Relaxed structures from a DFT study of one Rh atom on free-standing monolayer h-BN with a 21.8° tilt boundary of pentagons and heptagons, with B-B bonds

They can include metastable forms and reference structures, such as a clean host or a free molecule. Learned potentials proposed many of the starting structures, and made any amorphous part.

A slab (B48N48Rh, net moment 3 μB), relaxed in r2SCAN+rVV10:
97
Lattice="13.252 0 0 0 19.331 0 0 0 14" pbc="T T F"
N 3.408 9.651 5.176
N 10.03 9.651 5.165
B 4.27 8.544 5.309
B 10.894 8.544 5.296
N 12.267 8.936 5.341
N 12.267 10.365 5.341
B 4.27 10.758 5.311
B 10.894 10.757 5.295
N 5.643 8.937 5.362
B 2.013 9.651 5.434
B 8.638 9.651 5.438
N 5.643 10.365 5.362
N 3.778 7.256 5.542
N 10.402 7.257 5.537
N 3.779 12.046 5.545
N 10.402 12.044 5.535
B 0.033 7.97 5.579
B 6.66 7.968 5.596
N 1.443 8.29 5.59
N 8.069 8.29 5.601
N 1.444 11.012 5.592
N 8.069 11.011 5.601
B 0.033 11.332 5.58
B 6.66 11.333 5.596
B 2.352 7.13 5.688
B 8.977 7.131 5.696
B 2.353 12.172 5.692
B 8.977 12.171 5.695
B 4.753 6.247 5.827
B 11.377 6.251 5.82
N 6.165 6.593 5.797
N 12.79 6.596 5.782
N 6.166 12.708 5.798
N 12.791 12.706 5.783
B 4.754 13.055 5.829
B 11.377 13.051 5.819
B 0.47 5.524 6.033
N 1.883 5.797 5.976
N 8.508 5.798 5.992
N 1.884 13.505 5.981
N 8.508 13.504 5.991
B 0.471 13.777 6.037
B 7.096 5.521 6.052
B 7.096 13.781 6.052
B 2.837 4.73 6.221
B 9.46 4.734 6.238
N 4.272 4.933 6.157
N 10.895 4.94 6.159
N 4.274 14.368 6.161
N 10.895 14.362 6.155
B 2.84 14.57 6.229
B 9.46 14.568 6.236
N 0 4.186 6.329
N 0.002 15.115 6.335
B 5.221 3.869 6.412
B 11.847 3.881 6.403
N 6.627 4.181 6.353
N 6.628 15.121 6.351
B 5.223 15.434 6.412
B 11.844 15.424 6.401
B 0.937 3.131 6.612
B 7.56 3.129 6.649
N 2.358 3.424 6.576
N 8.982 3.429 6.606
N 2.363 15.876 6.59
N 8.981 15.873 6.605
B 0.946 16.157 6.619
B 7.561 16.174 6.648
N 4.759 2.532 6.72
N 11.38 2.547 6.721
N 11.372 16.749 6.717
N 4.762 16.771 6.723
B 5.668 1.39 6.914
B 12.297 1.42 6.897
N 0.452 1.787 6.903
B 3.329 2.398 6.881
B 9.955 2.41 6.903
B 3.334 16.906 6.902
B 9.955 16.893 6.9
N 0.463 17.521 6.879
B 5.671 17.912 6.917
B 12.287 17.881 6.948
N 7.079 1.777 6.952
N 7.082 17.526 6.953
N 11.747 0.009 7.069
N 5.123 19.317 7.059
B 1.444 0.81 7.227
B 8.073 0.818 7.289
N 2.846 1.16 7.333
B 1.447 18.497 7.276
B 8.077 18.487 7.285
B 3.68 19.313 7.295
B 10.299 19.324 7.312
N 9.473 1.17 7.363
N 2.858 18.135 7.375
N 9.477 18.14 7.351
Rh 13.091 18.561 8.835

A slab (B48N48Rh, net moment 3 μB), relaxed in r2SCAN+rVV10:
97
Lattice="13.252 0 0 0 19.331 0 0 0 14" pbc="T T F"
N 3.399 9.665 5.017
N 10.021 9.665 5.018
B 4.261 8.557 5.14
B 10.884 8.557 5.127
B 4.261 10.774 5.138
B 10.884 10.774 5.127
N 12.257 8.95 5.164
N 5.632 8.951 5.198
B 1.999 9.666 5.236
N 5.632 10.38 5.197
N 12.257 10.381 5.164
N 3.769 7.262 5.333
N 10.392 7.264 5.335
B 8.625 9.665 5.264
N 3.769 12.069 5.331
N 10.392 12.067 5.334
B 2.341 7.129 5.45
B 0.023 7.973 5.359
B 6.649 7.976 5.402
N 1.433 8.295 5.368
N 8.059 8.299 5.409
N 1.433 11.036 5.367
N 8.059 11.032 5.408
B 0.023 11.359 5.358
B 6.649 11.355 5.401
B 2.341 12.203 5.447
N 12.782 6.589 5.526
B 8.967 7.135 5.485
B 8.967 12.196 5.484
N 12.782 12.742 5.524
B 4.743 6.245 5.589
B 11.368 6.245 5.572
N 6.155 6.595 5.574
N 6.155 12.736 5.572
B 4.743 13.086 5.587
B 11.368 13.086 5.571
B 0.461 5.505 5.734
N 1.873 5.782 5.689
N 8.497 5.795 5.75
N 1.873 13.55 5.686
N 8.497 13.536 5.749
B 0.461 13.827 5.731
B 7.085 5.516 5.806
B 7.085 13.815 5.805
B 2.827 4.711 5.93
N 4.262 4.921 5.878
N 10.888 4.925 5.881
N 4.262 14.411 5.875
N 10.888 14.407 5.88
B 2.827 14.621 5.927
N 13.245 4.155 5.996
B 9.452 4.725 5.973
B 9.452 14.606 5.972
N 13.245 15.176 5.993
B 5.207 3.855 6.131
B 11.84 3.857 6.108
N 6.615 4.171 6.086
N 6.615 15.16 6.085
B 5.207 15.476 6.13
B 11.84 15.474 6.106
B 0.931 3.108 6.313
N 2.351 3.401 6.287
N 8.973 3.418 6.337
N 2.351 15.931 6.284
N 8.973 15.913 6.337
B 0.931 16.224 6.31
N 4.741 2.517 6.441
B 7.55 3.121 6.39
B 7.55 16.209 6.391
N 4.742 16.814 6.44
N 11.376 2.529 6.456
N 11.376 16.802 6.455
B 3.317 2.384 6.643
B 9.95 2.403 6.65
B 3.317 16.947 6.641
B 5.651 1.389 6.677
B 12.296 1.409 6.705
N 0.453 1.788 6.72
N 7.066 1.775 6.716
B 9.95 16.928 6.65
N 0.453 17.543 6.719
N 7.066 17.555 6.716
B 5.651 17.942 6.676
B 12.296 17.922 6.705
N 5.087 0 6.851
N 11.747 0 6.901
B 10.296 0 7.111
B 8.064 0.83 7.079
N 9.467 1.179 7.148
N 9.467 18.151 7.149
B 8.065 18.501 7.079
B 3.646 0 7.167
N 2.844 1.196 7.252
N 2.844 18.134 7.252
B 1.418 1.047 7.505
B 1.418 18.283 7.504
Rh 0.657 -0.001 8.983

A slab (B48N48Rh, net moment 3 μB), relaxed in r2SCAN+rVV10:
97
Lattice="13.252 0 0 0 19.331 0 0 0 14" pbc="T T F"
N 3.379 9.665 5.913
N 10.005 9.665 5.916
Rh 0.746 0.011 6.022
B 4.241 8.558 6.039
B 10.867 8.558 6.035
B 4.241 10.773 6.033
B 10.867 10.772 6.033
N 12.24 8.95 6.079
N 5.613 8.951 6.089
N 5.613 10.38 6.084
N 12.24 10.38 6.078
N 3.749 7.265 6.25
N 10.376 7.266 6.247
B 1.982 9.665 6.152
B 8.608 9.665 6.161
N 3.749 12.066 6.237
N 10.376 12.065 6.242
B 0.006 7.975 6.287
B 6.631 7.979 6.303
N 1.415 8.298 6.295
N 8.041 8.301 6.309
N 1.415 11.034 6.289
N 8.041 11.03 6.305
B 0.005 11.356 6.281
B 6.631 11.352 6.297
B 2.323 7.134 6.38
B 8.949 7.138 6.393
B 2.323 12.198 6.368
B 8.949 12.192 6.387
B 11.35 6.249 6.497
B 4.724 6.251 6.512
N 6.136 6.601 6.486
N 12.764 6.593 6.46
N 6.136 12.731 6.476
N 12.764 12.738 6.452
B 4.724 13.081 6.499
B 11.35 13.082 6.489
N 1.854 5.789 6.63
N 1.853 13.543 6.616
B 0.442 5.511 6.679
B 7.068 5.524 6.723
N 8.48 5.801 6.662
N 8.48 13.53 6.654
B 0.442 13.821 6.667
B 7.068 13.807 6.713
N 4.242 4.93 6.813
N 10.87 4.929 6.802
N 4.242 14.402 6.798
N 10.87 14.402 6.794
N 13.226 4.159 6.94
B 2.808 4.719 6.866
B 9.433 4.73 6.89
B 2.808 14.613 6.85
B 9.433 14.601 6.883
N 13.226 15.173 6.929
B 11.816 3.857 7.026
N 6.599 4.183 7.009
N 6.599 15.149 6.999
B 11.816 15.474 7.018
B 5.194 3.867 7.064
B 5.194 15.464 7.051
B 0.913 3.109 7.224
N 2.329 3.404 7.204
N 2.329 15.929 7.188
N 8.954 15.905 7.248
B 0.913 16.224 7.211
N 11.349 2.526 7.344
B 7.533 3.131 7.308
N 8.954 3.426 7.253
B 7.533 16.2 7.302
N 11.348 16.804 7.341
N 4.733 2.533 7.372
N 4.733 16.799 7.361
B 12.249 1.38 7.54
N 0.424 1.747 7.548
B 3.308 16.939 7.542
N 0.424 17.585 7.537
B 12.248 17.95 7.538
B 5.643 1.397 7.584
N 7.051 1.785 7.623
B 3.308 2.392 7.556
B 9.924 2.403 7.557
B 9.924 16.926 7.554
N 7.051 17.545 7.62
B 5.643 17.934 7.579
N 5.099 0 7.74
N 11.69 -0.001 7.782
B 3.661 -0.001 8.015
B 10.261 -0.001 8.018
B 1.432 0.812 8.022
B 8.041 0.83 7.983
B 1.432 18.518 8.015
B 8.041 18.499 7.982
N 2.841 1.184 8.087
N 9.438 1.182 8.056
N 2.84 18.146 8.076
N 9.438 18.147 8.055

A slab (B48N48Rh, net moment 3 μB), relaxed in r2SCAN+rVV10:
97
Lattice="13.252 0 0 0 19.331 0 0 0 14" pbc="T T F"
N 3.404 9.673 5.929
N 10.029 9.673 5.92
B 4.266 8.566 6.061
B 10.893 8.567 6.053
N 5.639 8.959 6.108
N 12.266 8.959 6.101
N 5.639 10.388 6.107
N 12.266 10.388 6.102
B 4.266 10.78 6.06
B 10.893 10.78 6.053
Rh 2.405 -0.002 6.183
B 2.01 9.673 6.193
B 8.636 9.673 6.188
N 3.775 7.278 6.297
N 10.401 7.279 6.292
B 0.031 7.992 6.341
B 6.657 7.992 6.343
N 8.067 8.313 6.348
N 8.067 11.033 6.35
B 0.031 11.355 6.342
B 6.657 11.355 6.343
N 3.775 12.068 6.295
N 10.401 12.067 6.292
B 2.349 7.153 6.449
B 8.976 7.154 6.446
N 1.441 8.313 6.351
N 1.441 11.033 6.352
B 2.349 12.193 6.45
B 8.976 12.192 6.448
N 6.162 6.617 6.545
N 12.788 6.618 6.544
N 6.162 12.73 6.545
N 12.788 12.729 6.546
B 4.75 6.27 6.579
B 11.375 6.272 6.579
B 4.75 13.076 6.579
B 11.376 13.074 6.58
N 1.879 5.821 6.741
N 8.506 5.822 6.741
N 1.879 13.525 6.744
N 8.506 13.524 6.742
B 0.467 5.545 6.8
B 7.095 5.546 6.8
B 0.467 13.801 6.804
B 7.095 13.8 6.801
N 4.27 4.955 6.908
N 10.894 4.961 6.913
N 4.269 14.391 6.91
N 10.894 14.385 6.915
B 2.832 4.755 6.983
B 9.46 4.758 6.987
B 2.832 14.59 6.987
B 9.46 14.588 6.989
N 6.627 4.207 7.1
N 13.249 4.208 7.101
N 6.627 15.139 7.101
N 13.249 15.138 7.106
B 5.223 3.894 7.158
B 11.843 3.896 7.163
B 11.843 15.449 7.167
B 5.223 15.452 7.161
N 2.353 3.45 7.34
N 8.982 3.453 7.35
N 2.353 15.895 7.348
B 0.926 3.15 7.398
B 7.563 3.155 7.395
N 8.982 15.893 7.351
B 0.926 16.194 7.405
B 7.563 16.191 7.396
N 4.763 2.554 7.459
N 11.377 2.561 7.467
N 4.763 16.791 7.463
N 11.377 16.784 7.469
B 3.333 2.429 7.605
B 9.954 2.428 7.638
B 3.333 16.916 7.612
B 9.954 16.918 7.639
B 5.683 1.414 7.66
B 12.288 1.421 7.669
N 0.434 1.814 7.713
N 7.085 1.805 7.696
N 0.434 17.53 7.72
N 7.085 17.541 7.698
B 5.683 17.932 7.662
B 12.288 17.925 7.672
N 5.158 0.007 7.807
N 11.743 0.007 7.801
B 3.708 0.007 7.981
B 10.306 0.008 8.025
B 1.422 0.822 8.033
B 8.078 0.838 8.019
B 1.422 18.524 8.039
B 8.078 18.508 8.021
N 2.85 1.182 8.062
N 9.473 1.185 8.079
N 2.85 18.163 8.071
N 9.473 18.161 8.08

A slab (B48N48Rh, net moment 3 μB), relaxed in r2SCAN+rVV10:
97
Lattice="13.252 0 0 0 19.331 0 0 0 14" pbc="T T F"
N 3.399 9.668 5.907
N 10.028 9.668 5.895
B 4.262 8.56 6.028
B 10.891 8.561 6.028
B 4.262 10.774 6.045
B 10.891 10.774 6.041
N 5.636 8.952 6.071
N 12.264 8.953 6.085
N 5.636 10.381 6.082
N 12.264 10.381 6.093
B 2.007 9.667 6.184
B 8.634 9.667 6.161
N 3.771 7.272 6.267
N 10.399 7.273 6.262
B 0.028 7.987 6.33
B 6.654 7.985 6.305
N 1.438 8.308 6.341
N 8.064 8.306 6.314
N 8.064 11.026 6.329
B 0.028 11.345 6.35
B 6.654 11.347 6.325
N 3.771 12.058 6.301
N 10.399 12.059 6.29
Rh 0.174 19.314 6.257
B 2.347 7.149 6.435
B 8.973 7.147 6.411
N 1.438 11.024 6.359
B 8.973 12.184 6.438
B 4.747 6.264 6.547
N 6.159 6.609 6.505
N 12.786 6.614 6.535
B 2.347 12.181 6.467
N 6.159 12.72 6.539
B 11.373 6.269 6.561
N 12.786 12.716 6.567
B 4.747 13.065 6.585
B 11.373 13.061 6.594
N 1.878 5.82 6.742
N 8.503 5.814 6.701
N 8.503 13.515 6.737
B 0.465 5.546 6.807
B 7.09 5.537 6.757
N 1.878 13.509 6.781
B 0.465 13.783 6.844
B 7.091 13.792 6.794
N 4.266 4.952 6.886
N 10.891 4.958 6.898
N 4.266 14.375 6.929
N 10.891 14.371 6.935
B 2.832 4.755 6.985
B 9.456 4.752 6.955
B 2.832 14.573 7.026
B 9.456 14.577 6.992
B 5.216 3.886 7.124
N 6.622 4.197 7.052
N 13.248 4.213 7.13
N 6.622 15.131 7.09
B 11.841 3.901 7.17
N 13.248 15.116 7.166
B 5.217 15.442 7.162
B 11.841 15.429 7.204
B 7.555 3.145 7.344
N 8.976 3.445 7.31
N 8.976 15.885 7.344
N 4.754 2.55 7.427
B 0.937 3.174 7.45
N 2.355 3.456 7.367
N 2.355 15.874 7.405
B 7.555 16.185 7.375
N 11.373 2.566 7.469
B 0.937 16.157 7.483
N 4.754 16.781 7.457
N 11.373 16.765 7.496
B 5.663 1.405 7.604
N 7.072 1.793 7.635
B 3.328 2.417 7.617
B 9.948 2.426 7.611
B 3.328 16.914 7.647
B 9.948 16.906 7.637
B 5.663 17.927 7.62
N 5.122 0.001 7.74
B 12.291 1.437 7.699
N 7.073 17.54 7.655
B 12.291 17.896 7.713
N 0.448 1.837 7.824
N 0.448 17.496 7.847
N 11.744 0.003 7.886
B 3.68 0.002 7.979
B 10.284 0.003 8.019
B 8.063 0.832 7.968
N 2.852 1.173 8.042
N 9.461 1.18 8.041
B 8.063 18.504 7.978
B 1.441 0.83 8.093
N 2.853 18.163 8.06
N 9.461 18.157 8.056
B 1.441 18.506 8.105

A slab (B48N48Rh, net moment 3 μB), relaxed in r2SCAN+rVV10:
97
Lattice="13.252 0 0 0 19.331 0 0 0 14" pbc="T T F"
Rh 0.677 0.014 5.015
B 1.423 1.052 6.507
B 1.423 18.288 6.494
N 2.85 18.138 6.746
B 3.652 0.003 6.837
N 2.85 1.199 6.761
N 9.474 18.154 6.85
B 10.303 0.003 6.896
B 8.071 0.832 6.933
N 9.473 1.182 6.866
B 8.071 18.504 6.922
N 11.753 0.002 7.109
N 5.093 0.001 7.155
B 5.657 1.389 7.337
B 12.302 1.409 7.311
N 0.459 1.788 7.299
N 7.072 1.776 7.3
B 9.956 16.927 7.341
N 0.459 17.545 7.278
N 7.072 17.556 7.278
B 5.657 17.943 7.321
B 12.303 17.923 7.294
B 3.323 2.384 7.376
B 9.956 2.404 7.369
B 3.323 16.948 7.351
N 11.382 16.802 7.536
N 4.748 2.516 7.577
N 11.382 2.528 7.564
B 7.556 3.121 7.63
N 8.98 15.912 7.649
B 7.556 16.209 7.598
N 4.748 16.814 7.551
B 0.937 3.106 7.71
N 2.358 3.399 7.737
N 8.979 3.417 7.684
N 2.358 15.93 7.704
B 0.937 16.224 7.68
B 5.214 3.853 7.891
B 11.846 3.856 7.915
N 6.621 4.169 7.936
N 6.622 15.159 7.901
B 5.214 15.475 7.857
B 11.846 15.472 7.881
N -0.001 4.154 8.028
B 9.458 14.604 8.012
N 0 15.175 7.993
B 2.833 4.709 8.093
B 9.458 4.723 8.05
N 4.269 4.919 8.146
N 10.894 4.923 8.143
N 4.269 14.409 8.11
N 10.894 14.405 8.105
B 2.834 14.62 8.059
B 7.091 5.514 8.216
N 8.504 13.534 8.236
B 7.091 13.814 8.18
B 0.468 5.503 8.288
N 1.88 5.78 8.333
N 8.504 5.793 8.272
N 1.88 13.548 8.3
B 0.468 13.825 8.255
B 4.749 6.244 8.433
B 11.375 6.244 8.45
N 6.161 6.594 8.447
N 6.162 12.735 8.414
B 4.749 13.085 8.399
B 11.375 13.085 8.414
N 12.788 6.588 8.493
B 8.973 7.135 8.533
B 2.348 12.202 8.54
B 8.973 12.195 8.504
N 12.788 12.741 8.462
B 2.348 7.128 8.568
B 6.656 7.976 8.611
N 1.44 8.295 8.642
N 8.065 8.299 8.602
N 1.44 11.036 8.627
N 8.065 11.031 8.585
B 0.03 11.358 8.634
B 6.656 11.354 8.591
N 3.776 7.262 8.686
N 10.399 7.263 8.684
B 0.03 7.972 8.653
B 8.632 9.666 8.738
N 3.776 12.068 8.655
N 10.399 12.066 8.652
N 5.639 8.951 8.809
N 12.264 8.951 8.843
B 2.006 9.666 8.765
N 5.639 10.38 8.799
N 12.264 10.382 8.832
B 4.267 8.558 8.871
B 10.891 8.558 8.883
B 4.267 10.774 8.855
B 10.891 10.774 8.866
N 3.406 9.667 8.985
N 10.028 9.667 8.983
